Relaxed structures: Ag3Sn with Pb on 2 of 6 Sn sites

The cell and atoms relaxed within their starting symmetry. The learned potential PET-MAD chose the sites of any additives.

The crystal (Ag18Pb2Sn4), relaxed in r2SCAN:
{"group": "P-1", "cell": {"a": 7.139, "b": 7.738, "c": 9.366, "alpha": 79.48, "beta": 86.38, "gamma": 65.09}, "sites": [["Ag", "2i", 0.0247, 0.3596, 0.1414], ["Ag", "2i", 0.1157, 0.6905, 0.5581], ["Ag", "2i", 0.1402, 0.3043, 0.6891], ["Ag", "2i", 0.1874, 0.0295, 0.9678], ["Ag", "2i", 0.2039, 0.6443, 0.1095], ["Ag", "2i", 0.303, 0.9747, 0.5277], ["Ag", "2i", 0.3518, 0.7022, 0.7969], ["Ag", "2i", 0.4537, 0.0222, 0.2329], ["Ag", "2i", 0.4746, 0.6372, 0.3673], ["Pb", "2i", 0.3938, 0.3044, 0.9457], ["Sn", "2i", 0.0615, 0.9697, 0.2771], ["Sn", "2i", 0.2809, 0.3611, 0.386]]}
